Relaxed surfaces of TiTaSbO6 (Cc)

Miller indices refer to the conventional cell with roughly a = 16.6 Å, b = 4.8 Å, c = 5.5 Å, beta = 91.7°. A slab's termination, or an adsorbate's site, needn't be the most stable one. Unless it was free, the lattice is the bulk crystal's, which may come from another functional.

A (100) slab (24 O, 4 Sb, 4 Ta and 4 Ti atoms), relaxed in r2SCAN+U with the first 18 atoms held:
36
Lattice="4.8495 0 0 0 5.5121 0 0 0 31.5093" pbc="T T F"
O 2.7 0.723 12.131
O 2.15 3.479 12.131
Ti 1.131 1.641 12.956
Ti 3.719 4.397 12.956
O 0.184 0.235 13.468
O 4.666 2.991 13.468
O 2.019 2.055 14.652
O 2.83 4.811 14.652
Sb 3.395 1.09 15.755
Sb 1.455 3.846 15.755
O 2.034 0.176 16.926
O 2.816 2.932 16.926
O 0.208 2.053 18.037
O 4.642 4.809 18.037
Ta 1.163 0.609 18.724
Ta 3.687 3.365 18.724
O 2.726 1.579 19.402
O 2.123 4.335 19.402
Sb 3.508 4.211 8.11
O 4.33 0.405 8.657
O 0.249 3.322 8.749
O 2.634 2.372 9.658
O 2.308 4.935 9.678
Ta 3.587 0.929 10.368
Ta 1.153 3.571 10.467
O 0.312 1.834 11.079
O 4.567 4.65 11.124
O 0.262 0.437 20.42
O 4.532 3.206 20.468
Ti 3.703 1.501 21.265
Ti 1.241 4.128 21.404
O 2.56 0.079 21.823
O 2.152 2.601 21.921
O 4.572 1.717 22.824
O 0.558 4.665 22.948
Sb 1.454 0.957 23.347

A (11-1) slab (36 O, 6 Sb, 6 Ta and 6 Ti atoms), relaxed in r2SCAN+U with the first 22 atoms held:
54
Lattice="7.3417 0 0 -1.7887 8.4681 0 0 0 25.2552" pbc="T T F"
O -0.305 6.476 10.623
Sb 1.3 1.711 10.664
Sb 4.65 1.782 11.021
O 4.576 5.52 11.117
O 3.065 3.012 11.201
Ta -0.791 4.946 11.699
Ta 2.815 4.96 11.772
O 5.129 8.067 11.764
O 2.127 6.751 12.003
O 0.924 4.318 12.066
O 5.651 3.254 12.411
O 4.466 1.028 12.874
O -1.095 5.965 13.346
O 0.099 8.369 13.279
O 3.268 4.613 13.545
Ti 5.559 7.886 13.472
Ti 1.78 7.91 13.592
O 7.071 1.265 14.063
Sb 5.438 2.423 14.235
O 3.833 7.188 14.194
Sb 1.447 2.494 14.591
O 1.372 6.232 14.687
O 0.022 4.443 7.25
Sb 0.121 1.525 7.593
O 3.569 4.356 7.609
O 5.728 2.358 7.765
Ta 5.635 4.355 8.146
Ta 1.791 4.733 8.12
O 1.395 6.597 8.125
O 5.397 6.177 8.472
O 1.34 2.723 8.763
O 0.207 0.443 9.261
O 3.276 7.601 9.759
O 6.201 3.977 9.853
O 1.997 5.108 9.908
Ti 1.487 7.146 9.95
Ti 5.013 7.218 10.079
O 2.865 0.531 10.285
O -0.105 3.735 14.927
O 3.886 0.313 15.285
O -1.059 7.551 15.32
Ta -0.417 5.679 15.447
Ta 3.289 5.655 15.376
O 5.076 5.097 15.65
O 2.53 3.877 16.012
O 1.366 1.609 16.371
O 2.97 6.68 16.883
Ti 4.455 0.118 17.008
Ti -0.837 8.167 17.063
O 4.567 2.01 17.206
O -0.215 6.24 17.181
O 6.659 0.001 17.529
Sb 2.731 2.509 17.657
O 2.787 0.231 17.884

A (31-1) slab (48 O, 8 Sb, 8 Ta and 8 Ti atoms), relaxed in r2SCAN+U with the first 29 atoms held:
72
Lattice="7.3417 0 0 2.3498 9.8501 0 0 0 27.0209" pbc="T T F"
O 4.395 4.068 11.22
Ta 1.478 2.275 11.591
Ta 5.083 2.315 11.653
O 5.333 0.293 11.828
O 2.367 6.038 11.822
Sb 5.918 8.735 11.799
O 7.551 7.593 12.058
Sb 9.268 8.931 12.105
O 3.193 1.823 12.16
Ti 7.827 5.658 12.177
Ti 4.048 5.724 12.281
O 1.173 3.821 12.756
O 0.577 0.956 12.868
O 6.101 5.269 13.103
O 5.537 2.634 13.431
O 4.194 7.165 13.589
O 3.641 4.557 13.909
O 9.084 8.9 14.106
O 8.534 6.026 14.29
Ta 5.616 4.233 14.66
Ta 1.88 4.273 14.723
Sb 0.365 0.843 14.868
O 2.13 2.251 14.898
O 6.506 7.996 14.892
O 4.347 9.551 15.128
Sb 3.715 1.039 15.175
O 7.331 3.781 15.23
Ti 4.624 7.616 15.247
Ti 8.187 7.682 15.35
O 2.337 0.113 7.674
O 3.69 2.364 7.667
O 8.106 4.777 7.883
O 5.892 0.006 8.053
O 7.537 2.059 8.081
Ta 4.131 0.564 8.438
Ta 0.636 0.264 8.521
O 5.509 4.102 8.76
O 3.108 8.134 8.825
O 3.185 5.499 8.948
Sb 8.638 6.314 8.939
Ti 3.769 3.539 9.045
Ti 7.265 3.603 9.034
Sb 4.681 6.933 8.954
O 4.38 1.787 9.838
O 6.107 9.037 9.765
O 1.972 3.189 9.969
O 1.122 0.647 10.241
O 7.585 5.291 10.38
O 6.837 2.667 10.823
O 4.902 6.935 10.926
O 5.373 5.768 15.784
O 4.754 2.931 15.954
O 2.933 7.122 16.085
O 2.13 4.486 16.582
O 8.596 9.18 16.593
O 7.809 6.641 16.978
O 3.647 0.95 17.141
O 5.324 8.017 17.091
O 6.689 1.706 17.845
Sb 4.887 2.493 17.948
Ta 5.992 6.307 17.879
Ta 2.403 6.383 17.867
O 6.549 4.362 18.049
Sb 0.992 3.504 18.154
O 4.173 5.757 18.224
Ti 9.008 9.642 18.296
Ti 5.584 9.239 18.491
O 4.005 9.835 18.835
O 2.211 7.903 18.859
O 5.049 0.035 19.073
O 1.561 5.146 19.064
O 6.141 7.438 19.302

A (42-1) slab (72 O, 12 Sb, 12 Ta and 12 Ti atoms), relaxed in r2SCAN+U with the first 40 atoms held:
108
Lattice="10.1265 0 0 -4.5684 11.1437 0 0 0 26.5874" pbc="T T F"
O -0.579 11.102 11.179
Sb 8.166 3.747 11.269
O -3.505 10.99 11.263
O 3.374 8.794 11.384
O 0.709 8.641 11.674
Ta 0.852 6.515 11.845
O 0.81 4.654 11.904
Ti 4.803 4.69 12.04
O 4.719 6.459 12.07
O 4.837 2.443 12.252
O 9.061 0.187 12.649
O 2.143 2.292 12.55
Sb -2.696 7.438 12.645
O 6.138 0.01 12.789
Ti 3.912 8.036 12.892
O -1.885 9.267 12.881
Ta 0.024 10 12.909
O 5.731 8.759 12.975
O 2.286 6.823 13.146
O -0.64 6.711 13.23
Sb -3.664 10.612 13.236
O 6.239 4.515 13.352
O 3.574 4.363 13.641
Ta 3.717 2.236 13.813
O 3.675 0.375 13.871
Ti 7.668 0.412 14.008
O 7.583 2.18 14.037
O 3.133 9.308 14.219
O 0.44 9.158 14.518
Sb 0.169 3.159 14.612
O -2.769 7.052 14.616
O 0.98 4.989 14.848
O 4.434 6.875 14.756
Ti 6.777 3.757 14.859
O -1.531 4.48 14.942
Ta 2.889 5.722 14.876
O 5.151 2.545 15.113
O 2.225 2.432 15.197
Sb -0.799 6.333 15.203
O 9.104 0.237 15.319
O -0.343 3.663 6.625
O 1.543 5.78 7.591
O -1.141 6.404 7.591
Ta -0.146 4.761 7.932
O 3.309 0.385 8.022
O 3.505 3.82 7.959
Ti 3.798 2.084 8.451
O 0.554 0.168 8.723
Sb 6.349 4.967 8.745
O 3.231 8.613 8.734
Ti 2.691 5.258 8.83
O 0.325 8.515 8.884
O 4.428 6.161 9.035
Ta -1.295 7.557 9.082
O 6.932 6.771 9.197
O 1.122 4.104 9.305
O -1.727 4.23 9.277
O 5.285 2.008 9.396
O -2.291 9.138 9.385
Ta -2.455 11.024 9.499
Sb 4.833 7.999 9.653
O 2.542 1.869 9.831
Ti 1.827 8.907 9.883
O 1.857 10.712 10.084
O 1.921 6.689 10.312
Sb 9.076 0.572 10.607
O -0.786 6.646 10.629
O 6.198 4.483 10.697
O 3.289 4.301 10.843
Ti 5.569 0.99 10.926
O -0.177 2.376 10.904
O 7.438 1.905 11.046
Ta 1.678 3.175 10.989
O 6.423 0.058 15.594
Ta 1.928 9.151 15.723
O 2.082 7.271 15.91
Ti 6.006 7.011 16.015
O 5.898 4.965 16.197
O 0.121 2.834 16.568
Sb -1.606 9.857 16.637
O 3.804 0.588 16.746
O 3.144 4.976 16.663
O 5.628 8.794 16.682
O 1.339 0.117 16.82
O 7.276 2.584 16.758
Ti 5.035 10.762 16.857
Ta 5.704 1.299 16.963
Sb 2.234 1.901 17.115
O -2.519 6.669 17.147
O 3.316 9.671 17.143
O 0.459 9.097 17.194
Ti 8.817 2.62 17.689
O 4.93 6.657 17.657
O 4.774 2.832 17.827
Ta 5.036 4.672 18.02
O 9.21 0.917 18.145
Ta 4.107 8.283 18.236
Sb 1.958 5.565 18.283
O 6.121 0.437 18.42
O -1.133 4.261 18.535
O -1.661 9.699 18.583
Ti -1.998 5.863 18.66
O 2.464 7.402 18.79
O 3.539 4.9 19.21
O 6.476 5.039 19.15
Sb 0.037 8.92 19.18
O -0.757 7.066 19.279
O 4.903 9.054 19.564

A (311) slab (48 O, 8 Sb, 8 Ta and 8 Ti atoms), relaxed in r2SCAN+U with the first 28 atoms held:
72
Lattice="7.3417 0 0 -2.7238 10.0309 0 0 0 26.5748" pbc="T T F"
O 1.404 7.893 11.408
Sb 5.918 5.018 11.582
Ta -0.311 8.595 11.597
O -2.287 9.413 11.597
Ta 3.295 8.553 11.658
O 2.898 0.405 11.931
Ti 4.624 1.409 11.921
Sb 1.927 4.814 11.883
Ti 0.845 1.34 12.022
O 6.506 1.885 12.129
O 1.743 2.965 12.647
O 3.748 7.047 12.656
O 0.341 5.549 12.886
O 2.607 9.646 13.096
O -0.615 8.138 13.479
O 4.347 2.285 13.651
O 0.99 0.71 13.864
O 2.927 4.858 13.907
O 5.542 5.851 14.422
Sb 2.714 2.976 14.596
Ta 3.827 6.553 14.611
O 1.852 7.371 14.611
Ta 0.091 6.511 14.673
Sb 6.065 2.772 14.897
O 4.313 8.393 14.945
Ti -1.303 9.397 14.935
Ti 2.26 9.329 15.037
O 0.578 9.874 15.143
O 3.721 6.548 7.508
O 1.144 2.179 7.572
O 2.088 9.083 7.741
O -0.05 4.948 7.787
O 4.584 10.014 8.317
Sb 2.135 7.188 8.413
O 3.632 1.429 8.47
Ta 5.544 0.567 8.628
O 5.909 2.488 8.579
Ta 1.733 0.806 8.721
Ti 0.458 3.626 8.654
Sb 5.293 6.812 8.742
O 2.452 4.005 8.939
Ti 4.061 3.34 9.132
O 4.983 4.989 9.605
O -0.454 9.18 9.659
O 3.589 7.64 9.841
O 1.197 1.758 10.184
O 5.328 0.186 10.457
O 0.219 4.36 10.612
O 4.111 2.772 10.878
O -1.212 6.903 10.96
O 5.881 0.924 15.594
O 0.655 4.97 15.648
O 4.481 3.47 15.959
O -0.602 7.578 16.113
O 3.499 6.031 16.434
O 1.095 0.216 16.671
O 2.437 8.58 16.858
O -0.305 2.825 17.028
Ta 0.63 4.528 17.463
O 2.285 3.725 17.661
Sb 6.782 0.931 17.781
Ta 4.268 4.268 17.923
O -1.241 5.26 17.916
Ti 3.011 7.132 17.851
Ti -0.87 7.316 17.967
Sb 2.583 0.608 18.076
O 1.063 6.297 18.103
O 4.755 7.788 18.191
O -0.115 8.764 18.725
O 4.744 2.911 18.925
O 1.002 1.229 19.017
O 3.545 5.642 18.982

A (110) slab (36 O, 6 Sb, 6 Ta and 6 Ti atoms), relaxed in r2SCAN+U with the first 20 atoms held:
54
Lattice="5.5121 0 0 -0.2491 8.6514 0 0 0 28.7383" pbc="T T F"
O 0.176 7.139 11.978
O 4.811 4.734 12.105
Ti 4.397 2.856 12.483
O 2.932 6.92 12.728
O 4.584 0.839 12.758
Sb 1.09 5.634 12.956
O 1.828 0.67 13.336
O 2.991 3.082 13.535
O 0.235 2.979 13.888
Ta 3.365 8.402 14.069
Ti 1.641 2.223 14.654
O 4.809 7.475 14.793
O 2.053 7.359 15.192
O 3.479 1.144 15.401
Sb 3.846 4.818 15.749
O 0.723 0.99 15.928
O 2.055 3.602 15.982
Ta 0.609 7.75 16.301
O 0.176 5.78 16.633
O 4.811 3.375 16.76
O 0.101 4.742 6.817
O 4.511 2.109 7.975
O 3.036 8.082 7.987
Ti 4.586 3.861 8.055
Sb 1.3 5.772 8.054
O 2.866 4.583 8.41
O 1.933 2.018 8.875
Ta 3.504 0.79 9.075
O 0.313 4.47 9.344
O 5.077 0.228 10.115
Ti 1.84 3.245 10.167
O 2.378 0.037 10.596
O 3.535 2.741 10.764
Sb 3.817 6.168 11.095
O 2.065 5.02 11.301
O 0.736 2.36 11.357
Ta 0.827 0.377 11.532
Ti 4.45 1.477 16.997
O 2.942 5.574 17.408
O 4.339 8.144 17.423
Sb 1.081 4.262 17.605
O 1.573 7.938 18.021
O 3.182 1.823 18.299
O 0.202 1.644 18.559
Ta 3.323 7.015 18.722
Ti 1.607 0.854 19.424
O 4.815 6.084 19.441
O 2.208 6.058 20.014
O 3.272 8.573 19.961
Sb 4.1 1.86 20.2
O 2.157 2.131 20.572
O 0.487 8.492 20.722
Ta 0.565 6.603 20.778
O 0.218 5.906 22.321

A (310) slab (36 O, 6 Sb, 6 Ta and 6 Ti atoms), relaxed in r2SCAN+U with the first 18 atoms held:
54
Lattice="5.5121 0 0 -0.2491 11.04 0 0 0 25.1344" pbc="T T F"
O 4.335 7.57 11.098
O 2.055 0.87 11.538
O 1.579 7.173 11.551
Ti 4.148 9.515 11.699
Sb 3.846 2.072 11.84
Ta 3.365 6.03 11.827
O 4.811 0.336 12.148
O 4.809 4.884 12.093
O 2.053 4.61 12.406
O 2.742 9.275 12.749
O 0.176 2.571 13.047
O -0.014 9.033 13.025
Sb 1.09 0.793 13.299
Ti 1.392 8.025 13.4
O 2.932 2.056 13.635
Ta 0.609 4.498 13.577
O 3.23 6.732 13.623
O 0.474 6.37 14.036
O 3.984 10.989 7.396
O 2.033 4.21 7.746
Sb 3.709 5.24 8.06
O 1.517 10.38 8.143
O 4.771 3.484 8.175
Ti 4.277 1.603 8.301
Ta 3.256 9.467 8.327
O 4.735 8.246 8.453
O 2.039 7.888 8.672
O 2.765 1.614 9.156
O 0.184 5.814 9.336
Sb 1.107 4.018 9.446
O 0.021 1.217 9.536
Ti 1.49 0.13 9.745
Ta 0.559 7.674 9.806
O 2.973 5.237 9.954
O 3.237 10.086 10.055
O 0.42 9.565 10.462
O 4.364 4.38 14.723
O 1.575 3.845 15.202
O 1.741 8.786 15.277
Ta 3.463 2.858 15.43
Ti 4.235 6.353 15.439
Sb 3.51 9.775 15.583
O 4.968 1.669 15.702
O 4.607 8.139 15.882
O 2.29 1.237 16.06
O 2.759 6.059 16.466
O 0.064 5.655 16.685
Ti 1.548 4.678 16.907
Ta 0.748 1.362 17.006
O 3.231 3.566 17.096
Sb 1.071 8.743 17.247
O 2.804 9.683 17.413
O 0.181 10.588 17.501
O 0.826 2.974 17.895

A (11-2) slab (60 O, 10 Sb, 10 Ta and 10 Ti atoms), relaxed in r2SCAN+U with the first 33 atoms held:
90
Lattice="8.655 0 0 2.8759 10.7789 0 0 0 26.6295" pbc="T T F"
O 2.473 2.429 11.332
O 5.514 9.483 11.339
O 4.193 4.437 11.543
Sb 0.941 1.145 11.591
O 4.614 0.517 11.913
Ta 4.43 2.469 11.922
O 6.324 2.832 12.041
O 6.221 6.404 12.209
Ti 8.243 6.706 12.237
O 7.916 8.675 12.311
Sb 2.923 8.136 12.543
O 8.326 4.811 12.697
O 10.107 6.797 12.831
O 9.867 10.503 12.878
Ta 6.52 9.778 13.064
O 8.896 2.076 13.229
O 2.174 0.396 13.328
Ti 7.53 3.452 13.507
O 3.997 2.705 13.719
O 3.831 6.43 13.712
O 5.551 8.438 13.923
Sb 2.3 5.147 13.971
O 5.973 4.519 14.293
Ta 5.789 6.47 14.302
O 7.683 6.833 14.42
O 7.579 10.405 14.589
Ti 9.601 10.707 14.616
O 6.399 1.897 14.69
Sb 1.406 1.358 14.923
O 9.685 8.812 15.077
O 8.59 0.019 15.211
O 8.35 3.726 15.257
Ta 5.002 3 15.443
O 4.486 0.791 7.359
O 9.743 10.135 7.421
O 6.233 9.222 7.625
O 8.354 7.64 7.831
Ti 8.028 9.499 7.838
O 7.092 2.321 8.149
Sb 8.074 0.561 8.269
O 2.361 3.023 8.258
O 8.862 4.888 8.391
Ta 3.597 1.653 8.649
Ti 7.818 6.286 8.89
O 3.804 8.873 8.929
O 4.002 5.824 9.023
Sb 2.626 7.337 9.243
O 2.474 0.369 9.325
Ta 5.61 9.144 9.444
O 6.171 7.273 9.584
O 7.79 9.705 9.641
Sb 1.487 4.114 9.703
Ti 6.861 2.795 9.839
O 6.517 4.684 9.754
O 4.901 2.361 9.862
O 7.08 0.653 10.102
O 8.73 2.772 10.323
O 8.65 6.555 10.485
Ta 5.113 5.747 10.59
O 10.348 8.793 10.884
O 3.642 7.131 11.022
Ti 9.092 10.085 11.185
O 1.675 6.086 15.547
O 3.656 4.396 15.674
Ti 9.014 7.457 16.038
O 5.311 6.564 16.16
O 5.27 10.44 16.225
O 3.975 1.797 16.562
O 6.169 0.133 16.728
Sb 3.748 9.157 16.804
Ta 7.175 10.362 16.756
O 6.133 3.553 16.999
O 7.48 8.492 16.979
Ti 8.453 4.023 17.055
O 7.842 5.953 17.076
O 8.525 2.093 17.272
Sb 2.69 5.783 17.296
O 10.062 7.4 17.541
O 1.563 4.207 17.559
Ta 6.247 6.892 17.734
Ti 7.517 0.804 17.901
O 5.107 8.348 18.135
O 2.951 10.257 18.208
Sb 2.912 1.934 18.394
O 3.949 0.167 18.488
Ta 6.09 3.57 18.858
O 5.696 5.586 18.946
O 7.851 4.044 18.993
O 6.555 1.711 19.177
O 4.162 3.146 19.207
